Relaxed structures from a DFT study of interstitial Mo in YAl3N4 (Cm)

They can include metastable forms and reference structures, such as a clean host or a free molecule. Learned potentials proposed many of the starting structures, and made any amorphous part.

A periodic cell (Al27MoN36Y9, charge +4), relaxed in DD-RSH-CAM:
73
Lattice="0 -9.8123 0 9.1326 0 5.0285 -8.6343 -4.9061 5.0669" pbc="T T T"
Y 0.116 -3.175 0.117
N -0.596 -8.378 1.059
N 0.07 -4.861 1.347
N 0.167 -1.362 1.456
Mo 2.732 -8.098 1.981
Al 1.787 -4.85 2.074
Al 1.935 -1.71 2.113
Al 0.408 -9.382 2.29
Al -1.397 -11.435 2.508
Al -1.373 -4.861 2.506
Al -1.655 -8.051 2.566
N 4.552 -8.138 3.112
N -1.094 -9.724 3.481
N -1.248 -6.51 3.484
N 4.927 -4.872 3.528
N -1.238 -3.219 3.487
N 4.825 -1.636 3.458
N 1.29 -8.32 3.707
N 1.322 -11.405 3.95
N 1.293 -4.923 3.906
N -4.693 -13.05 3.991
N -4.636 -9.794 3.974
N 6.989 -9.768 3.982
N 7.178 -6.569 4.027
N -4.683 -6.492 3.966
Al -5.581 -11.4 4.293
Al -5.599 -4.882 4.321
Al 0.403 -6.555 4.376
Al 0.415 -3.251 4.425
Al -5.515 -8.151 4.454
Al 6.329 -1.706 4.615
Al 0.466 -9.857 4.71
Al 6.448 -4.788 4.661
Y 3.268 -8.157 4.925
Y 3.272 -11.415 5.018
Al 6.829 -8.184 5.038
Y 3.262 -4.868 4.966
Y -2.759 -13.031 5.129
Y -2.685 -9.82 5.098
Y -2.772 -6.512 5.103
Y -8.469 -11.468 5.156
N -6.164 -11.383 6.211
N 3.334 -9.757 6.329
N 3.362 -6.524 6.268
N -6.148 -4.89 6.301
N -2.323 -4.882 6.344
N 3.445 -3.244 6.327
N -2.263 -11.415 6.408
N -2.498 -8.176 6.405
N 0.203 -6.588 6.429
N 0.269 -3.252 6.418
N -5.821 -8.182 6.548
N 6.028 -11.409 6.577
N 0.187 -9.751 6.568
N 6.039 -4.868 6.586
N 5.853 -8.124 6.666
Al -0.592 -4.894 6.825
Al -0.58 -11.455 7.124
Al 4.97 -6.466 7.147
Al 4.974 -9.783 7.156
Al -0.809 -8.14 7.18
Al 5.075 -3.251 7.158
Al 1.933 -6.571 7.393
Al 1.959 -3.241 7.388
Al 1.907 -9.738 7.488
Al -3.913 -8.189 7.571
Al -3.179 -4.858 7.93
Al -3.115 -11.445 7.991
N 1.985 -4.886 8.304
N 1.914 -11.423 8.369
N 1.992 -8.13 8.509
N -1.28 -8.098 9.107
Y 0.416 -5.06 9.742

A periodic cell (Al27MoN36Y9, charge +3, net moment 3 μB), relaxed in DD-RSH-CAM:
73
Lattice="0 -9.8123 0 9.1326 0 5.0285 -8.6343 -4.9061 5.0669" pbc="T T T"
N -0.202 -8.179 1.241
N 0.146 -4.994 1.297
N 0.146 -1.552 1.299
Al 1.461 -8.177 2.022
Al 1.85 -4.99 2.036
Al 1.851 -1.551 2.037
Al -1.3 -4.966 2.42
Al -1.3 -1.583 2.421
Al -1.462 -8.181 2.546
Al 5.453 -6.45 3.002
Al 5.452 -0.1 3.002
N -1.029 -3.274 3.249
N -1.31 -9.851 3.521
N 4.846 -8.181 3.5
N -1.309 -6.51 3.52
N 4.856 -4.834 3.555
N 4.858 -1.717 3.556
N 1.338 -11.391 3.9
N -4.7 -9.82 3.942
N 1.146 -8.176 3.883
N -4.699 -6.534 3.942
N 7.106 -6.52 3.932
N 1.337 -4.961 3.9
N 7.107 -0.025 3.932
N -4.591 -13.082 4.133
Al 0.538 -3.27 4.277
Al -5.627 -11.423 4.361
Al -5.555 -8.177 4.422
Al -5.627 -4.931 4.363
Al 0.338 -9.818 4.456
Al 0.338 -6.535 4.457
Al 6.422 -8.179 4.748
Al 6.403 -4.755 4.66
Al 6.404 -1.79 4.66
Y -2.385 -3.278 4.848
Y 3.128 -8.179 4.904
Y 3.241 -4.903 5.031
Y 3.241 -1.643 5.031
Y -2.827 -9.852 5.119
Y -8.499 -8.179 5.129
Y -2.826 -6.512 5.119
N -6.101 -14.56 6.31
N -6.1 -11.607 6.311
N 3.341 -9.771 6.295
N 3.34 -6.588 6.296
N -2.589 -11.599 6.389
N -2.567 -8.182 6.416
N -2.587 -4.768 6.391
N 0.121 -3.272 6.374
N 3.412 -3.273 6.404
Mo -4.525 -13.082 6.455
N 0.079 -9.815 6.48
N -5.814 -8.178 6.527
N 0.079 -6.542 6.481
N 5.961 -8.178 6.597
N 6.033 -4.896 6.574
N 6.034 -1.648 6.574
Al -0.745 -11.47 7.018
Al -0.745 -4.889 7.019
Al 4.999 -9.803 7.132
Al 4.998 -6.552 7.132
Al -0.857 -8.18 7.154
Al 5.073 -3.272 7.162
Al 1.868 -9.792 7.419
Al 1.868 -6.571 7.421
Al 1.871 -3.275 7.392
Al -4.015 -8.182 7.551
N 1.942 -11.459 8.338
N 1.942 -4.902 8.339
N 1.975 -8.181 8.428
N -1.287 -8.179 9.087
Y 0.505 -11.448 10.004
Y 0.504 -4.91 10.005

A periodic cell (Al27MoN36Y9, charge +2, net moment 2 μB), relaxed in DD-RSH-CAM:
73
Lattice="0 -9.8123 0 9.1326 0 5.0285 -8.6343 -4.9061 5.0669" pbc="T T T"
N -0.188 -8.179 1.267
N 0.103 -4.958 1.299
N 0.102 -1.591 1.298
Al 1.527 -8.179 2.014
Al 1.82 -4.981 2.019
Al 1.819 -1.562 2.018
Al -1.327 -4.946 2.434
Al -1.328 -1.599 2.434
Al -1.451 -8.179 2.562
Al 5.479 -6.466 3.017
Al 5.479 -0.084 3.018
N -1.068 -3.272 3.277
N -1.319 -9.853 3.527
N -1.318 -6.503 3.528
N 4.912 -8.182 3.571
N 4.869 -4.839 3.558
N 4.871 -1.712 3.558
N -4.7 -9.822 3.933
N 1.132 -8.176 3.879
N -4.7 -6.532 3.934
N 1.324 -4.956 3.892
N 1.325 -1.584 3.891
N 7.142 -6.512 3.955
N 7.143 -0.034 3.954
N -4.62 -13.083 4.096
Al 0.505 -3.271 4.285
Al -5.638 -11.428 4.366
Al 0.333 -9.817 4.448
Al -5.548 -8.178 4.419
Al 0.334 -6.537 4.449
Al -5.637 -4.926 4.37
Al 6.417 -4.763 4.666
Al 6.418 -1.784 4.666
Al 6.457 -8.179 4.772
Y 3.135 -8.179 4.858
Y -2.439 -3.279 4.894
Y 3.236 -4.908 5.014
Y 3.236 -1.639 5.013
Y -2.833 -9.857 5.122
Y -8.507 -8.18 5.097
Y -2.833 -6.507 5.122
N -6.178 -11.55 6.249
N -6.183 -14.617 6.25
N 3.347 -9.764 6.273
N 3.346 -6.596 6.273
N -2.547 -11.576 6.411
N -2.564 -8.183 6.409
N -2.547 -4.79 6.412
N 0.134 -3.273 6.381
N 3.405 -3.273 6.373
Mo -4.538 -13.078 6.509
N 0.09 -9.808 6.473
N -5.82 -8.178 6.524
N 0.091 -6.55 6.475
N 5.976 -8.178 6.615
N 6.019 -4.896 6.572
N 6.019 -1.648 6.572
Al -0.719 -11.465 7.032
Al -0.718 -4.896 7.034
Al 4.998 -9.8 7.128
Al -0.853 -8.18 7.143
Al 4.997 -6.556 7.128
Al 5.055 -3.271 7.171
Al 1.878 -9.786 7.402
Al 1.878 -6.574 7.404
Al 1.875 -3.273 7.381
Al -4.001 -8.182 7.556
N 1.933 -11.451 8.315
N 1.934 -4.906 8.315
N 1.99 -8.18 8.415
N -1.294 -8.18 9.074
Y 0.551 -11.448 10.041
Y 0.552 -4.911 10.042

A periodic cell (Al27MoN36Y9, charge +1, net moment 1 μB), relaxed in DD-RSH-CAM:
73
Lattice="0 -9.8123 0 9.1326 0 5.0285 -8.6343 -4.9061 5.0669" pbc="T T T"
N -0.194 -8.179 1.272
N 0.077 -4.939 1.299
N 0.079 -1.609 1.299
Al 1.546 -8.176 2.016
Al 1.801 -4.981 2.013
Al 1.802 -1.562 2.013
Al -1.342 -4.937 2.439
Al -1.342 -1.608 2.44
Al -1.445 -8.178 2.577
Al 5.448 -6.505 3.011
Al 5.45 -0.048 3.013
N -1.083 -3.271 3.298
N -1.322 -9.859 3.532
N -1.323 -6.496 3.535
N 4.875 -4.847 3.545
N 4.877 -1.707 3.545
N 4.965 -8.184 3.669
N -4.698 -9.824 3.935
N 1.117 -8.174 3.882
N -4.699 -6.529 3.935
N 1.316 -4.952 3.893
N 1.317 -1.585 3.892
N -4.644 -13.081 4.022
N 7.162 -6.503 3.953
N 7.164 -0.044 3.953
Al 0.489 -3.269 4.314
Al -5.625 -11.444 4.38
Al -5.543 -8.177 4.421
Al -5.624 -4.909 4.383
Al 0.329 -9.818 4.454
Al 0.329 -6.534 4.455
Al 6.425 -4.779 4.645
Al 6.426 -1.768 4.647
Y 3.142 -8.178 4.843
Al 6.484 -8.179 4.795
Y -2.495 -3.283 4.896
Y -8.558 -11.447 5.022
Y -8.557 -4.91 5.024
Y 3.241 -4.916 4.996
Y 3.241 -1.628 4.995
Y -2.836 -9.877 5.135
Y -8.519 -8.179 5.08
Y -2.837 -6.492 5.137
N -6.23 -14.638 6.233
N -6.231 -11.529 6.229
N 3.349 -9.759 6.27
N 3.349 -6.597 6.271
N 3.395 -3.271 6.335
N -2.51 -11.583 6.419
N -2.565 -8.185 6.399
N -2.509 -4.789 6.423
N 0.154 -3.274 6.389
Mo -4.5 -13.083 6.51
N 0.097 -9.805 6.473
N -5.825 -8.178 6.526
N 0.099 -6.554 6.476
N 5.988 -8.176 6.643
N 6.015 -4.895 6.561
N 6.015 -1.646 6.561
Al -0.715 -11.468 7.048
Al 5.001 -9.796 7.128
Al -0.852 -8.181 7.134
Al 5.001 -6.558 7.129
Al -0.714 -4.893 7.05
Al 5.038 -3.27 7.153
Al 1.884 -9.79 7.402
Al 1.885 -6.57 7.404
Al 1.884 -3.274 7.375
Al -3.999 -8.183 7.556
N 1.941 -11.453 8.308
N 1.942 -4.905 8.31
N 1.999 -8.181 8.413
N -1.3 -8.18 9.059

A periodic cell (Al27MoN36Y9), relaxed in DD-RSH-CAM:
73
Lattice="0 -9.8123 0 9.1326 0 5.0285 -8.6343 -4.9061 5.0669" pbc="T T T"
N 0.156 -1.637 1.297
N 0.336 -8.159 1.411
N 0.335 -4.923 1.411
Al 2.213 -8.288 1.709
Al 2.214 -4.794 1.706
Al 1.853 -1.636 2.062
Al -1.338 -1.638 2.428
Al -1.28 -8.221 2.487
Al -1.281 -4.865 2.487
Mo 0.955 -6.539 2.74
N -1.231 -9.851 3.433
N 4.704 -8.199 3.369
N 4.704 -4.889 3.369
N -1.231 -3.235 3.433
N 4.733 -1.638 3.434
N -1.124 -6.544 3.465
N -4.629 -6.538 3.834
N -4.604 -9.79 3.877
N -4.605 -3.288 3.877
N 7.166 -9.787 3.997
N 7.168 -6.541 3.979
N 7.167 -3.296 3.994
N 1.284 -1.635 3.965
Al -5.492 -11.446 4.283
Al -5.486 -8.152 4.348
Al -5.487 -4.927 4.349
Al 6.286 -8.168 4.474
N 0.93 -8.109 4.451
N 0.926 -4.976 4.455
Al 6.285 -4.914 4.474
Al 6.32 -1.636 4.487
Al 0.316 -9.827 4.579
Al 0.316 -3.255 4.579
Y 3.051 -8.134 4.88
Y 3.049 -4.948 4.878
Y -2.725 -9.816 5.047
Y -2.755 -6.545 4.975
Y -2.727 -3.273 5.047
Y 3.229 -1.637 5.038
Al 0.225 -6.543 5.065
N -5.701 -11.449 6.248
N 3.336 -9.751 6.309
N -2.526 -8.145 6.348
N 3.326 -6.541 6.302
N -2.528 -4.945 6.348
N 3.336 -3.333 6.31
N -2.563 -11.451 6.377
N -5.671 -8.067 6.409
N -5.674 -5.016 6.412
N 6.085 -8.166 6.493
N 6.085 -4.916 6.494
N 6.002 -1.636 6.467
N 0.045 -13.042 6.621
N 0.045 -9.854 6.618
N 0.032 -6.542 6.905
Al 5.054 -9.774 7.049
Al 5.05 -6.54 7.017
Al 5.053 -3.308 7.049
Al -0.902 -11.448 7.192
Al -0.898 -8.209 7.226
Al -0.898 -4.875 7.227
Al 1.864 -9.798 7.447
Al 1.864 -3.286 7.449
Al -4.03 -11.45 7.495
Al -3.946 -8.141 7.507
Al 1.909 -6.542 7.534
Al -3.947 -4.948 7.507
N 2.001 -11.445 8.413
N 2.004 -8.192 8.495
N 2.003 -4.893 8.497
Y 0.511 -11.449 10.038
Y 0.495 -14.67 10.089
Y 0.496 -8.226 10.087

A periodic cell (Al27MoN36Y9, charge -1, net moment 1 μB), relaxed in DD-RSH-CAM:
73
Lattice="0 -9.8123 0 9.1326 0 5.0285 -8.6343 -4.9061 5.0669" pbc="T T T"
N -0.148 -8.335 1.448
N 0.059 -4.926 1.354
N 0.189 -1.64 1.427
Al 1.733 -4.883 2.189
N 2.797 -3.294 2.273
Al 1.733 -1.705 2.448
Al 1.304 -8.583 2.532
Al -1.386 -4.919 2.512
Al -1.346 -11.458 2.557
N 2.781 -9.882 2.634
Al -1.549 -8.225 2.593
Al 4.699 -3.292 2.635
Al 4.754 -0.103 2.668
N 4.945 -8.189 3.46
N -1.393 -6.546 3.517
N 5.031 -4.929 3.542
N -1.312 -3.321 3.502
N -4.556 -12.859 3.64
N -1.472 -9.863 3.618
Al -5.426 -8.045 3.604
N 4.974 -1.705 3.581
N -4.663 -9.692 3.662
N -4.634 -6.394 3.729
N 1.13 -5.024 4.027
Al -5.574 -11.315 4.054
Al -5.474 -4.633 4.12
N 0.993 -11.494 4.202
N 0.889 -8.264 4.276
Al 6.52 -1.649 4.546
Al 6.504 -8.263 4.614
Al 0.197 -6.57 4.586
Al 6.561 -4.83 4.604
Al 0.268 -3.36 4.569
Al 0.107 -9.895 4.72
Y 3.104 -8.159 4.731
Y 3.224 -4.882 4.796
Y 3.155 -1.571 4.819
Y -2.824 -13.106 5.125
Y -8.399 -8.18 5.089
Y -2.885 -6.569 5.113
Y -8.423 -4.942 5.066
Y -8.346 -11.562 5.201
Y -3.036 -9.909 5.204
N -6.011 -11.053 5.93
N 3.357 -9.753 6.184
N 3.351 -6.531 6.179
N 3.388 -3.252 6.153
N -2.21 -11.486 6.373
N -2.584 -8.228 6.422
N 6.131 -1.592 6.442
N 5.989 -8.144 6.483
N -2.539 -4.965 6.452
N 6.084 -4.851 6.462
N 0.138 -3.369 6.53
Mo -5.339 -12.664 6.63
N 0.088 -9.787 6.628
N 0.029 -6.533 6.557
Al 5.089 -9.815 6.911
Al 5.077 -6.426 6.912
Al 5.112 -3.18 6.907
Al -0.56 -11.493 7.172
Al -0.86 -8.182 7.18
Al -0.839 -4.923 7.183
Al 1.851 -9.761 7.301
Al 1.831 -6.456 7.28
Al 1.906 -3.27 7.283
Al -3.052 -11.457 7.954
N 1.886 -11.416 8.229
N 1.963 -8.095 8.267
N 2.018 -4.855 8.286
N -1.334 -11.491 9.05
N -1.194 -8.158 9.089
N -1.248 -4.924 9.081

A periodic cell (Al27MoN36Y9, charge -3, net moment 1 μB), relaxed in DD-RSH-CAM:
73
Lattice="0 -9.8123 0 9.1326 0 5.0285 -8.6343 -4.9061 5.0669" pbc="T T T"
Y 0.067 -9.693 0.074
Y 0.062 -3.2 0.062
N -0.085 -1.536 1.414
N 0.317 -8.034 1.478
N 0.342 -4.84 1.483
Al 2.46 -8.557 1.715
Al 2.166 -4.139 1.996
Al -1.55 -11.418 2.554
Al -1.369 -8.179 2.557
Al -1.381 -4.84 2.552
Al 1.342 -1.469 2.573
Mo 0.995 -6.471 2.771
N 4.788 -8.207 3.382
N 4.804 -4.931 3.404
N 4.863 -1.665 3.413
N -1.426 -9.773 3.545
N -1.286 -6.507 3.505
N -1.419 -3.246 3.538
N -4.641 -9.923 3.648
N -4.683 -6.607 3.619
N -4.631 -3.262 3.618
N 7.271 -6.562 4.024
N 7.264 -9.792 4.067
N 7.261 -3.32 4.07
Al -5.484 -11.513 4.224
Al -5.415 -8.283 4.194
Al -5.387 -4.91 4.152
N 0.848 -11.397 4.364
N 0.811 -8.031 4.445
Al 6.338 -8.169 4.488
N 0.809 -5.01 4.456
Al 6.344 -4.947 4.494
Al 6.386 -1.645 4.507
Al 0.129 -3.29 4.731
Al 0.112 -9.726 4.757
Y 2.98 -8.192 4.754
Y 3.004 -4.958 4.772
Y 3.087 -1.665 4.79
Y -8.507 -11.354 5.027
Y -3.065 -6.534 5.139
Al 0.011 -6.529 5.108
Y -3.007 -13.148 5.16
Y -3.002 -9.773 5.152
N -4.909 -4.805 5.944
N -5.02 -8.446 6.013
N 3.28 -9.821 6.149
N 3.283 -3.311 6.144
N -5.568 -11.723 6.201
N 3.312 -6.577 6.16
N -2.518 -11.452 6.38
N 6.059 -8.197 6.428
N -2.313 -8.121 6.37
N -2.273 -4.974 6.375
N 6.066 -4.924 6.433
N 5.976 -1.648 6.405
N 0.094 -13.071 6.726
N 0.077 -9.826 6.741
Al 5.002 -9.844 6.91
Al 5.039 -6.577 6.896
Al 5.014 -3.283 6.894
N 0.151 -6.554 6.977
Al -0.87 -11.458 7.214
Al -0.778 -8.202 7.309
Al -0.75 -4.893 7.313
Al 1.903 -9.841 7.414
Al 1.908 -3.287 7.414
Al -4.04 -11.47 7.472
Al -3.803 -8.197 7.498
Al 2.001 -6.573 7.514
Al -3.778 -4.961 7.495
N 2.007 -11.475 8.388
N 2.015 -8.244 8.49
N 2.021 -4.902 8.489

A periodic cell (Al27MoN36Y9, charge -4), relaxed in DD-RSH-CAM:
73
Lattice="0 -9.8123 0 9.1326 0 5.0285 -8.6343 -4.9061 5.0669" pbc="T T T"
Y 0.069 -9.717 0.058
Y 0.062 -3.223 0.051
N -0.097 -1.556 1.421
N 0.386 -8.106 1.475
N 0.368 -4.819 1.489
Al 2.413 -8.544 1.717
Al 2.154 -4.123 2.018
Al -1.557 -11.426 2.562
Al -1.306 -8.193 2.569
Al -1.344 -4.838 2.563
Al 1.331 -1.468 2.588
Mo 1.074 -6.476 2.727
N 4.795 -8.209 3.378
N 4.816 -4.914 3.401
N 4.859 -1.661 3.408
N -1.258 -6.51 3.487
N -4.644 -9.919 3.639
N -1.433 -9.783 3.555
N -4.663 -6.604 3.62
N -4.635 -3.263 3.605
N -1.439 -3.25 3.556
N 7.267 -6.558 4.036
N 7.258 -9.796 4.057
Al -5.382 -4.91 4.149
N 7.258 -3.307 4.06
Al -5.49 -11.512 4.216
Al -5.406 -8.275 4.192
N 0.826 -11.405 4.382
Al 6.341 -8.17 4.485
N 0.804 -8.058 4.461
N 0.817 -4.979 4.479
Al 6.35 -4.939 4.492
Al 6.38 -1.641 4.503
Y 2.971 -8.193 4.741
Al 0.103 -9.737 4.775
Y 3.002 -4.965 4.766
Al 0.112 -3.288 4.75
Y 3.075 -1.665 4.785
Y -8.512 -11.374 5.068
Y -3.025 -6.528 5.115
Al 0.067 -6.524 5.083
Y -3.043 -13.128 5.183
Y -3.017 -9.773 5.161
N -4.936 -4.798 5.941
N -5.03 -8.449 6.01
N -5.557 -11.73 6.153
N 3.276 -9.826 6.155
N 3.325 -6.583 6.17
N 3.278 -3.303 6.15
N -2.531 -11.439 6.4
N 6.077 -8.2 6.427
N -2.322 -8.115 6.367
N -2.293 -4.964 6.375
N 6.076 -4.921 6.43
N 5.974 -1.648 6.402
N 0.079 -13.066 6.744
N 0.067 -9.824 6.756
Al 5.004 -9.839 6.904
Al 5.056 -6.581 6.895
Al 5.014 -3.286 6.887
N 0.145 -6.55 6.962
Al -0.882 -11.452 7.233
Al -0.783 -8.193 7.3
Al -0.763 -4.894 7.302
Al 1.897 -9.841 7.419
Al 1.9 -3.284 7.414
Al -4.094 -11.46 7.476
Al -3.816 -8.188 7.49
Al 1.997 -6.573 7.499
Al -3.81 -4.96 7.487
N 1.994 -11.472 8.399
N 2.027 -8.231 8.482
N 2.032 -4.911 8.476

A periodic cell (Al27MoN36Y9, charge +4, net moment 2 μB), relaxed in DD-RSH-CAM:
73
Lattice="0 -9.8123 0 9.1326 0 5.0285 -8.6343 -4.9061 5.0669" pbc="T T T"
Y 0.195 -6.59 0.114
Y 0.102 -3.231 0.092
N -0.591 -8.411 1.06
N 2.228 -9.747 1.255
N 0.042 -4.883 1.358
N 0.094 -1.465 1.435
Mo 2.8 -8.025 2.068
Al 1.774 -4.858 2.062
Al 1.888 -1.73 2.086
Al 0.46 -9.46 2.235
Al -1.382 -4.882 2.522
Al -1.414 -1.667 2.514
Al -1.63 -8.093 2.571
N 4.542 -8.124 3.064
N -1.066 -9.744 3.473
N -1.241 -6.545 3.487
N 4.928 -4.877 3.543
N -1.261 -3.25 3.519
N 4.814 -1.64 3.469
N 1.35 -8.333 3.692
N 1.292 -4.934 3.901
N 1.306 -1.612 3.929
N -4.716 -13.069 4.02
N -4.618 -9.799 3.989
N 6.954 -9.773 4.035
N -4.698 -6.482 4.011
N 7.335 -3.198 4.039
N 7.183 -6.578 4.051
Al -5.577 -11.398 4.32
Al 0.424 -6.579 4.358
Al -5.656 -4.882 4.39
Al 0.408 -3.266 4.417
Al -5.515 -8.16 4.472
Al 6.311 -1.72 4.643
Al 0.475 -9.867 4.687
Al 6.447 -4.797 4.685
Y 3.346 -8.181 5.007
Y 3.251 -4.879 4.97
Y 3.246 -1.63 5.011
Y -2.777 -13.043 5.149
Y -2.662 -9.836 5.095
Al 6.859 -8.191 5.073
Y -2.764 -6.514 5.104
N -6.167 -11.333 6.19
N 3.343 -9.797 6.345
N 3.371 -6.528 6.291
N 3.441 -3.262 6.328
N -2.245 -11.423 6.416
N -2.506 -8.184 6.404
N 0.214 -6.607 6.421
N -2.309 -4.892 6.361
N 0.281 -3.259 6.411
N -5.824 -8.183 6.544
N 6.007 -11.435 6.606
N 0.197 -9.756 6.554
N 6.029 -4.882 6.608
N 5.843 -8.134 6.68
Al -0.563 -4.906 6.791
Al -0.557 -11.464 7.124
Al 4.982 -9.814 7.179
Al -0.815 -8.15 7.176
Al 4.97 -6.461 7.19
Al 5.055 -3.274 7.186
Al 1.934 -6.579 7.404
Al 1.963 -3.253 7.398
Al 1.908 -9.754 7.493
Al -3.922 -8.194 7.573
Al -3.16 -4.88 7.944
Al -3.077 -11.426 8.003
N 1.963 -4.899 8.306
N 1.911 -11.431 8.372
N 2.004 -8.142 8.501
Y 0.398 -5.115 9.748

A periodic cell (Al27MoN36Y9, net moment 2 μB), relaxed in DD-RSH-CAM:
73
Lattice="0 -9.8123 0 9.1326 0 5.0285 -8.6343 -4.9061 5.0669" pbc="T T T"
Y 0.029 -9.751 0.062
Y 0.03 -3.336 0.059
N 0.166 -1.638 1.32
N 0.318 -8.079 1.458
N 0.317 -5.005 1.457
Al 2.329 -8.123 1.707
Al 2.33 -4.963 1.706
Al 1.873 -1.636 2.069
Al -1.352 -1.637 2.44
Al -1.36 -8.208 2.498
Al -1.361 -4.877 2.498
Mo 0.853 -6.54 2.9
N -1.256 -9.845 3.44
N 4.743 -8.189 3.384
N 4.743 -4.896 3.386
N -1.256 -3.24 3.441
N 4.756 -1.637 3.421
N -1.288 -6.544 3.5
N -4.588 -9.75 3.785
N -4.692 -6.539 3.808
N -4.588 -3.329 3.784
N 7.203 -9.774 4.04
N 7.222 -6.542 3.994
N 7.205 -3.31 4.039
N 1.274 -1.635 3.971
Al -5.411 -11.446 4.153
Al -5.507 -8.171 4.321
Al -5.507 -4.909 4.322
Al 6.307 -8.158 4.488
N 0.836 -8.056 4.5
N 0.833 -5.029 4.501
Al 6.307 -4.926 4.488
Al 6.35 -1.636 4.493
Al 0.289 -9.813 4.595
Al 0.288 -3.271 4.596
Y 3.012 -8.121 4.822
Y 3.011 -4.961 4.822
Y -2.879 -6.544 5.029
Y 3.227 -1.636 5.014
Y -2.773 -13.072 5.051
Y -2.772 -9.826 5.052
Al 0.091 -6.543 5.191
N -5.416 -11.45 6.035
N 3.325 -9.726 6.249
N 3.325 -3.357 6.25
N 3.289 -6.542 6.266
N -2.477 -11.449 6.379
N -2.502 -8.162 6.36
N -5.672 -8.123 6.401
N -5.675 -4.963 6.401
N -2.502 -4.925 6.358
N 5.996 -1.635 6.448
N 6.065 -8.154 6.467
N 6.064 -4.929 6.468
N 0.074 -13.045 6.628
N 0.072 -9.851 6.625
Al 5.049 -9.749 6.994
N 0.012 -6.541 7.002
Al 5.015 -6.541 6.999
Al 5.048 -3.333 6.994
Al -0.85 -11.448 7.195
Al -0.888 -8.234 7.273
Al -0.888 -4.849 7.274
Al 1.879 -9.79 7.42
Al 1.879 -3.292 7.422
Al -3.942 -11.449 7.491
Al -3.929 -8.159 7.517
Al 1.906 -6.541 7.549
Al -3.929 -4.927 7.516
N 2.042 -11.444 8.368
N 1.976 -8.207 8.501
N 1.975 -4.874 8.502
Y 0.569 -11.449 10.003

A periodic cell (Al27MoN36Y9, charge +3, net moment 1 μB), relaxed in DD-RSH-CAM:
73
Lattice="0 -9.8123 0 9.1326 0 5.0285 -8.6343 -4.9061 5.0669" pbc="T T T"
Y 0.204 -6.571 0.116
Y 0.103 -3.212 0.082
N -0.585 -8.383 1.059
N 0.034 -4.859 1.359
N 0.083 -1.46 1.432
Mo 2.831 -7.985 1.985
Al 1.773 -4.842 2.06
Al 1.87 -1.707 2.075
Al 0.521 -9.367 2.246
Al -1.413 -11.454 2.513
Al -1.389 -4.865 2.523
Al -1.629 -8.086 2.567
N 4.625 -8.129 3.135
N -1.083 -9.738 3.465
N -1.248 -6.529 3.482
N 4.936 -4.868 3.533
N -1.278 -3.233 3.526
N 4.841 -1.632 3.465
N 1.284 -8.328 3.734
N 1.282 -4.924 3.901
N 1.301 -1.608 3.932
N -4.716 -13.052 4.011
N -4.623 -9.778 3.957
N 7.014 -9.778 4
N 7.201 -6.558 4.04
N -4.694 -6.474 3.987
Al -5.579 -11.375 4.307
Al 0.417 -6.585 4.357
Al -5.652 -4.877 4.399
Al 0.397 -3.256 4.424
Al -5.511 -8.145 4.461
Al 6.337 -1.71 4.631
Al 0.46 -9.849 4.683
Al 6.452 -4.791 4.675
Y 3.278 -8.152 4.904
Al 6.85 -8.182 5.044
Y 3.255 -4.874 4.955
Y 3.258 -1.607 4.991
Y -2.675 -9.827 5.083
Y -2.766 -6.51 5.095
Y -2.788 -13.034 5.172
N -6.168 -11.276 6.16
N -6.395 -14.675 6.297
N 3.341 -9.765 6.306
N 3.369 -6.525 6.263
N 3.44 -3.244 6.313
N -2.238 -11.403 6.414
N -2.501 -8.179 6.393
N 0.211 -6.598 6.428
N -2.302 -4.896 6.356
N 0.277 -3.254 6.419
N -5.828 -8.162 6.543
N 6.008 -11.419 6.588
N 0.194 -9.749 6.557
N 6.027 -4.868 6.598
N 5.863 -8.123 6.672
Al -0.567 -4.902 6.835
Al -0.552 -11.45 7.127
Al 4.976 -9.782 7.144
Al -0.809 -8.145 7.167
Al 4.967 -6.465 7.161
Al 5.054 -3.256 7.175
Al 1.94 -6.571 7.388
Al 1.966 -3.242 7.389
Al 1.917 -9.737 7.468
Al -3.91 -8.182 7.57
Al -3.144 -4.858 7.948
Al -3.074 -11.435 8.005
N 1.977 -4.89 8.291
N 1.913 -11.415 8.357
N 2.01 -8.132 8.492
N -1.294 -8.108 9.094
Y 0.444 -5.082 9.775

A periodic cell (Al27MoN36Y9, charge -2), relaxed in DD-RSH-CAM:
73
Lattice="0 -9.8123 0 9.1326 0 5.0285 -8.6343 -4.9061 5.0669" pbc="T T T"
Y -0.005 -9.79 0.091
N 0.302 -8.159 1.418
N 0.061 -4.956 1.367
N 0.154 -1.649 1.408
N 2.706 -6.506 1.494
N 2.655 -3.283 1.472
Al 1.788 -4.922 2.109
Al 1.972 -8.169 2.166
Al 1.858 -1.636 2.152
N -3.113 -8.366 2.308
Al -4.113 -6.58 2.441
N -3.107 -4.956 2.422
Al -4.154 -3.333 2.478
N -3.123 -11.508 2.65
Al -1.195 -11.449 2.685
Al -0.998 -8.248 2.692
Al -1.224 -4.939 2.707
N 4.618 -8.099 3.02
N 4.609 -4.853 3.134
N 4.668 -1.622 3.053
N -0.851 -9.838 3.636
N -0.937 -6.609 3.608
N -0.903 -3.295 3.589
Al 6.335 -7.904 3.721
Al 6.352 -1.566 3.892
N 1.533 -4.923 4.019
N 1.585 -1.65 4.047
N 1.602 -8.179 4.061
N -4.897 -13.113 4.228
N -4.949 -9.846 4.241
N -4.794 -6.623 4.215
Al 0.67 -6.558 4.53
Al 0.662 -3.275 4.531
Al 0.718 -9.816 4.577
Al -5.735 -8.202 4.619
Al -5.643 -4.959 4.606
Al -5.767 -11.492 4.66
Y -2.738 -9.808 4.734
Y -2.72 -3.227 4.823
Y -2.671 -6.583 4.953
Y 3.494 -4.956 5.05
Y 3.62 -8.275 5.107
Y 8.801 -6.602 5.09
Y 8.929 -3.272 5.096
Y 3.585 -1.644 5.06
Mo 6.422 -9.336 5.679
N -2.533 -11.368 6.183
N -2.484 -4.886 6.203
N -2.493 -8.314 6.329
N 3.469 -6.606 6.447
N 0.255 -6.484 6.44
N 0.253 -3.251 6.448
N 3.457 -3.301 6.432
N 3.231 -9.913 6.505
N 0.223 -9.766 6.464
N -5.892 -4.937 6.534
Al -0.706 -11.42 6.825
Al -0.651 -8.075 6.91
Al -0.751 -4.849 6.942
Al -4.165 -11.387 7.201
Al -4.211 -8.139 7.237
Al -4.081 -4.876 7.235
Al 4.76 -10.048 7.523
Al 1.928 -6.562 7.533
Al 1.793 -9.846 7.611
Al 1.928 -3.278 7.552
Al -2.226 -9.63 8.138
N -1.376 -11.215 8.547
N 1.947 -4.943 8.493
N 1.796 -11.5 8.61
N 1.837 -8.168 8.562
N -1.339 -8.085 8.677
N -1.408 -4.785 8.718
